Relaxed structures from a DFT study of CH3C(CH3)N adsorbed on Mo(321)

They can include metastable forms and reference structures, such as a clean host or a free molecule. Learned potentials proposed many of the starting structures, and made any amorphous part.

A slab (C3H6Mo66N), relaxed in rev-vdW-DF2 with the first 30 atoms held:
76
Lattice="9.9571 0 0 -1.9914 11.1768 0 0 0 25" pbc="T T F"
Mo 0 0 6
Mo 7.966 1.863 6
Mo 5.974 3.726 6
Mo 3.983 5.588 6
Mo 1.991 7.451 6
Mo 0 9.314 6
Mo 2.987 0.532 6.841
Mo 0.996 2.395 6.841
Mo 8.961 4.258 6.841
Mo 6.97 6.121 6.841
Mo 4.978 7.983 6.841
Mo 2.987 9.846 6.841
Mo 5.974 1.065 7.683
Mo 3.983 2.927 7.683
Mo 1.991 4.79 7.683
Mo 0 6.653 7.683
Mo 7.966 8.516 7.683
Mo 5.974 10.379 7.683
Mo 8.961 1.597 8.525
Mo 6.97 3.46 8.525
Mo 4.978 5.322 8.525
Mo 2.987 7.185 8.525
Mo 0.996 9.048 8.525
Mo -0.996 10.911 8.525
Mo 3.983 0.266 9.366
Mo 1.991 2.129 9.366
Mo 0 3.992 9.366
Mo 7.966 5.854 9.366
Mo 5.974 7.717 9.366
Mo 3.983 9.58 9.366
Mo 6.98 0.794 10.219
Mo 4.999 2.64 10.217
Mo 3.006 4.513 10.223
Mo 1.019 6.383 10.209
Mo -0.976 8.247 10.21
Mo 6.994 10.105 10.206
Mo 0.041 1.318 11.077
Mo 8.003 3.159 11.088
Mo 6.015 5.018 11.077
Mo 4.021 6.893 11.06
Mo 2.032 8.756 11.068
Mo 0.043 10.628 11.076
Mo 3.03 1.844 11.905
Mo 1.03 3.712 11.88
Mo -0.957 5.552 11.92
Mo 7.016 7.447 11.889
Mo 5.015 9.269 11.891
Mo 3.014 11.146 11.903
Mo 8.011 0.441 12.728
Mo 3.996 4.254 12.733
Mo 6 2.377 12.816
Mo 2.008 6.109 12.782
Mo 0.043 7.974 12.751
Mo 8.018 9.836 12.77
Mo 0.968 1.099 13.497
Mo 6.952 4.897 13.546
Mo 4.962 6.655 13.482
Mo 2.972 8.544 13.493
Mo 0.995 10.424 13.495
Mo 8.876 2.884 13.586
Mo 1.903 3.449 14.185
Mo -0.005 5.316 14.22
Mo 7.961 7.21 14.226
Mo 5.958 8.975 14.223
Mo 4.046 10.829 14.236
Mo 4.013 1.594 14.273
N 7.041 3.072 14.55
C 6.154 2.301 15.346
H 7.475 0.528 15.616
H 3.986 2.836 15.917
H 5.156 4.151 15.899
C 5.103 3.074 16.121
C 6.839 1.25 16.206
H 6.131 0.71 16.854
H 7.6 1.73 16.852
H 5.193 2.893 17.204

A slab (C3H6Mo66N), relaxed in rev-vdW-DF2 with the first 30 atoms held:
76
Lattice="9.9571 0 0 -1.9914 11.1768 0 0 0 25" pbc="T T F"
Mo 0 0 6
Mo 7.966 1.863 6
Mo 5.974 3.726 6
Mo 3.983 5.588 6
Mo 1.991 7.451 6
Mo 0 9.314 6
Mo 2.987 0.532 6.841
Mo 0.996 2.395 6.841
Mo 8.961 4.258 6.841
Mo 6.97 6.121 6.841
Mo 4.978 7.983 6.841
Mo 2.987 9.846 6.841
Mo 5.974 1.065 7.683
Mo 3.983 2.927 7.683
Mo 1.991 4.79 7.683
Mo 0 6.653 7.683
Mo 7.966 8.516 7.683
Mo 5.974 10.379 7.683
Mo 8.961 1.597 8.525
Mo 6.97 3.46 8.525
Mo 4.978 5.322 8.525
Mo 2.987 7.185 8.525
Mo 0.996 9.048 8.525
Mo -0.996 10.911 8.525
Mo 3.983 0.266 9.366
Mo 1.991 2.129 9.366
Mo 0 3.992 9.366
Mo 7.966 5.854 9.366
Mo 5.974 7.717 9.366
Mo 3.983 9.58 9.366
Mo 6.994 0.789 10.209
Mo 4.999 2.655 10.215
Mo 3.011 4.519 10.222
Mo 1.013 6.377 10.215
Mo -0.968 8.241 10.219
Mo 6.995 10.097 10.22
Mo 4.005 6.889 11.033
Mo 0.043 1.301 11.068
Mo 8.004 3.175 11.061
Mo 6.004 5.037 11.076
Mo 2.034 8.752 11.081
Mo 0.043 10.619 11.069
Mo 3.024 1.84 11.898
Mo 1.033 3.701 11.909
Mo -0.954 5.58 11.913
Mo 7.007 7.438 11.904
Mo 5.008 9.281 11.91
Mo 3.033 11.159 11.899
Mo 8.007 0.53 12.754
Mo 5.996 2.373 12.77
Mo 4.01 4.247 12.772
Mo 2.025 6.105 12.764
Mo 0.062 7.973 12.771
Mo 7.997 9.806 12.795
Mo 0.961 1.069 13.485
Mo 8.943 2.945 13.483
Mo 6.968 4.718 13.485
Mo 2.995 8.535 13.476
Mo 0.971 10.414 13.486
Mo 5.002 6.661 13.558
Mo 3.945 1.57 14.213
Mo 1.978 3.421 14.213
Mo -0.034 5.325 14.231
Mo 7.896 7.107 14.242
Mo 3.997 10.914 14.232
Mo 5.915 9.176 14.299
N 6.126 7.393 15.319
H 6.573 4.779 15.809
C 5.218 6.514 15.879
H 3.705 8.031 16.264
C 5.748 5.208 16.425
H 4.954 4.45 16.494
H 3.213 6.367 16.685
C 4.058 7.071 16.677
H 6.186 5.356 17.433
H 4.366 7.248 17.726

A slab (C3H6Mo66N), relaxed in rev-vdW-DF2 with the first 30 atoms held:
76
Lattice="9.9571 0 0 -1.9914 11.1768 0 0 0 25" pbc="T T F"
Mo 0 0 6
Mo 7.966 1.863 6
Mo 5.974 3.726 6
Mo 3.983 5.588 6
Mo 1.991 7.451 6
Mo 0 9.314 6
Mo 2.987 0.532 6.841
Mo 0.996 2.395 6.841
Mo 8.961 4.258 6.841
Mo 6.97 6.121 6.841
Mo 4.978 7.983 6.841
Mo 2.987 9.846 6.841
Mo 5.974 1.065 7.683
Mo 3.983 2.927 7.683
Mo 1.991 4.79 7.683
Mo 0 6.653 7.683
Mo 7.966 8.516 7.683
Mo 5.974 10.379 7.683
Mo 8.961 1.597 8.525
Mo 6.97 3.46 8.525
Mo 4.978 5.322 8.525
Mo 2.987 7.185 8.525
Mo 0.996 9.048 8.525
Mo -0.996 10.911 8.525
Mo 3.983 0.266 9.366
Mo 1.991 2.129 9.366
Mo 0 3.992 9.366
Mo 7.966 5.854 9.366
Mo 5.974 7.717 9.366
Mo 3.983 9.58 9.366
Mo 6.976 0.804 10.22
Mo 5.011 2.651 10.222
Mo 3.014 4.519 10.223
Mo 1.02 6.376 10.213
Mo -0.975 8.243 10.214
Mo 6.992 10.1 10.206
Mo 0.04 1.304 11.048
Mo 8.008 3.168 11.068
Mo 6.021 5.019 11.084
Mo 4.021 6.891 11.065
Mo 2.033 8.757 11.071
Mo 0.045 10.619 11.068
Mo 3.016 1.855 11.89
Mo 1.02 3.709 11.907
Mo -0.964 5.567 11.911
Mo 7.005 7.424 11.902
Mo 5.01 9.28 11.902
Mo 3.025 11.172 11.926
Mo 8.032 0.479 12.709
Mo 3.985 4.235 12.761
Mo 2.004 6.127 12.773
Mo 0.023 7.971 12.763
Mo 7.996 9.821 12.771
Mo 6.027 2.412 12.886
Mo 0.97 1.059 13.457
Mo 8.972 2.912 13.496
Mo 6.945 4.808 13.529
Mo 4.937 6.674 13.466
Mo 2.972 8.518 13.495
Mo 0.987 10.393 13.494
Mo 1.961 3.441 14.24
Mo -0.012 5.338 14.22
Mo 7.955 7.156 14.213
Mo 5.929 9.04 14.232
Mo 4.046 10.929 14.227
Mo 3.775 1.614 14.288
N 5.75 1.694 14.907
H 8.565 1.773 15.25
C 6.555 2.778 15.293
H 4.832 4.019 15.818
C 7.882 2.382 15.919
C 5.859 3.827 16.157
H 6.404 4.79 16.173
H 8.418 3.242 16.343
H 7.702 1.649 16.732
H 5.83 3.459 17.203

A slab (C3H6Mo66N), relaxed in rev-vdW-DF2 with the first 30 atoms held:
76
Lattice="9.9571 0 0 -1.9914 11.1768 0 0 0 25" pbc="T T F"
Mo 0 0 6
Mo 7.966 1.863 6
Mo 5.974 3.726 6
Mo 3.983 5.588 6
Mo 1.991 7.451 6
Mo 0 9.314 6
Mo 2.987 0.532 6.841
Mo 0.996 2.395 6.841
Mo 8.961 4.258 6.841
Mo 6.97 6.121 6.841
Mo 4.978 7.983 6.841
Mo 2.987 9.846 6.841
Mo 5.974 1.065 7.683
Mo 3.983 2.927 7.683
Mo 1.991 4.79 7.683
Mo 0 6.653 7.683
Mo 7.966 8.516 7.683
Mo 5.974 10.379 7.683
Mo 8.961 1.597 8.525
Mo 6.97 3.46 8.525
Mo 4.978 5.322 8.525
Mo 2.987 7.185 8.525
Mo 0.996 9.048 8.525
Mo -0.996 10.911 8.525
Mo 3.983 0.266 9.366
Mo 1.991 2.129 9.366
Mo 0 3.992 9.366
Mo 7.966 5.854 9.366
Mo 5.974 7.717 9.366
Mo 3.983 9.58 9.366
Mo 6.987 0.792 10.216
Mo 4.997 2.664 10.212
Mo 3.009 4.521 10.218
Mo 1.018 6.383 10.217
Mo -0.972 8.244 10.218
Mo 6.985 10.102 10.219
Mo 0.038 1.302 11.068
Mo 8.001 3.165 11.067
Mo 6.012 5.03 11.069
Mo 4.025 6.898 11.073
Mo 2.032 8.76 11.071
Mo 0.03 10.617 11.063
Mo 4.98 0.006 11.851
Mo 3.021 1.849 11.901
Mo 1.03 3.707 11.901
Mo -0.959 5.57 11.907
Mo 7.007 7.433 11.9
Mo 4.996 9.312 11.922
Mo 7.974 0.512 12.764
Mo 5.991 2.356 12.774
Mo 4.001 4.238 12.774
Mo 2.018 6.107 12.768
Mo 0.024 7.969 12.776
Mo 7.977 9.821 12.786
Mo 0.963 1.096 13.478
Mo 8.927 2.941 13.474
Mo 6.94 4.814 13.48
Mo 4.956 6.68 13.481
Mo 2.976 8.562 13.472
Mo 0.995 10.414 13.47
Mo 3.995 1.544 14.231
Mo 1.951 3.442 14.219
Mo -0.014 5.283 14.218
Mo 7.94 7.159 14.232
Mo 5.98 9.007 14.297
Mo 3.97 10.93 14.32
N 5.264 10.224 15.81
C 5.615 10.646 16.978
H 5.966 0.867 17.13
H 7.149 9.149 17.209
C 6.911 0.626 17.639
H 7.559 1.519 17.591
C 6.806 10.074 17.691
H 7.636 10.804 17.657
H 6.715 0.424 18.703
H 6.587 9.884 18.753

A slab (C3H6Mo66N), relaxed in rev-vdW-DF2 with the first 30 atoms held:
76
Lattice="9.9571 0 0 -1.9914 11.1768 0 0 0 25" pbc="T T F"
Mo 0 0 6
Mo 7.966 1.863 6
Mo 5.974 3.726 6
Mo 3.983 5.588 6
Mo 1.991 7.451 6
Mo 0 9.314 6
Mo 2.987 0.532 6.841
Mo 0.996 2.395 6.841
Mo 8.961 4.258 6.841
Mo 6.97 6.121 6.841
Mo 4.978 7.983 6.841
Mo 2.987 9.846 6.841
Mo 5.974 1.065 7.683
Mo 3.983 2.927 7.683
Mo 1.991 4.79 7.683
Mo 0 6.653 7.683
Mo 7.966 8.516 7.683
Mo 5.974 10.379 7.683
Mo 8.961 1.597 8.525
Mo 6.97 3.46 8.525
Mo 4.978 5.322 8.525
Mo 2.987 7.185 8.525
Mo 0.996 9.048 8.525
Mo -0.996 10.911 8.525
Mo 3.983 0.266 9.366
Mo 1.991 2.129 9.366
Mo 0 3.992 9.366
Mo 7.966 5.854 9.366
Mo 5.974 7.717 9.366
Mo 3.983 9.58 9.366
Mo 6.985 0.79 10.217
Mo 5.003 2.65 10.22
Mo 3.011 4.509 10.221
Mo 1.02 6.38 10.21
Mo -0.974 8.247 10.215
Mo 6.997 10.109 10.218
Mo 0.02 1.299 11.035
Mo 8.009 3.164 11.076
Mo 6.014 5.027 11.067
Mo 4.023 6.885 11.067
Mo 2.033 8.764 11.062
Mo 0.035 10.627 11.083
Mo 3 1.84 11.885
Mo 1.008 3.705 11.907
Mo -0.956 5.577 11.898
Mo 7.006 7.428 11.898
Mo 5.027 9.291 11.902
Mo 3.041 11.164 11.915
Mo 8.013 0.517 12.773
Mo 6.035 2.383 12.772
Mo 3.998 4.198 12.789
Mo 2.034 6.115 12.757
Mo 0.029 7.965 12.766
Mo 8.013 9.851 12.78
Mo 8.945 2.965 13.472
Mo 6.931 4.819 13.486
Mo 4.946 6.648 13.476
Mo 2.982 8.522 13.484
Mo 1.016 10.317 13.492
Mo 1.014 1.089 13.552
Mo 3.935 1.474 14.249
Mo -0.023 5.342 14.232
Mo 7.931 7.163 14.209
Mo 5.955 9.022 14.216
Mo 3.985 10.87 14.242
Mo 1.89 3.553 14.274
N 2.033 1.766 15.277
H 0.167 10.302 15.802
C 2.83 1.164 16.23
C 0.491 10.936 16.658
H 3.775 3.01 16.899
H 1.339 10.442 17.153
C 3.403 2.058 17.311
H -0.37 10.942 17.356
H 4.231 1.56 17.836
H 2.625 2.303 18.06
